Orthorhombic Ti2CTeSe from first principles

This crystal was derived from Hf2CS2 (I-4m2; itself a randomly generated crystal) by replacing S by Te, then replacing Hf by Ti, then replacing 50% of the Te by Se in an ordered pattern.

Structure relaxed by rev-vdW-DF2 in the program Quantum ESPRESSO.

Computing times, on virtual CPUs of a shared server
Method | k-points | One run
rev-vdW-DF2 (Quantum ESPRESSO) | 6×6×6 | 2.8 min on 8 CPUs
r2SCAN+rVV10 (VASP) | 6×6×6 | not given
HSE06 (VASP) | 4×3×4 | not given
One run is the wall time to compute the 10-atom cell from scratch, at fixed geometry with those k-points, plus any analysis of its bands, orbitals and charges, which differs between methods.

The formation energy's elemental references include diamond-cubic C.

The crystal is orthorhombic (Cmcm). Its primitive cell in fractional coordinates:
a, b, c = 5.817, 5.839, 6.895 Å; α, β, γ = 90°, 65.05°, 90°
C 0.5004 0 0.9993
C 0.9996 0.5 0.0007
Se 0.3674 0.5 0.2652
Se 0.1326 0 0.7348
Te 0.8417 0 0.3166
Te 0.6583 0.5 0.6834
Ti 0.75 0.25 0
Ti 0.25 0.75 0
Ti 0.25 0.25 0
Ti 0.75 0.75 0

Ti has 2 C at 2.06, 2 Se at 2.64 and 2 Te at 2.86 Å.

Its rev-vdW-DF2 energy of mixing from Ti2CTe2 and Ti2CSe2 in the I4/mmm structure is +5 meV/atom.

Property | rev-vdW-DF2
Formation energy (eV/atom) | −0.592
Volume per atom (Å³) | 21.23

It has no band gap in rev-vdW-DF2.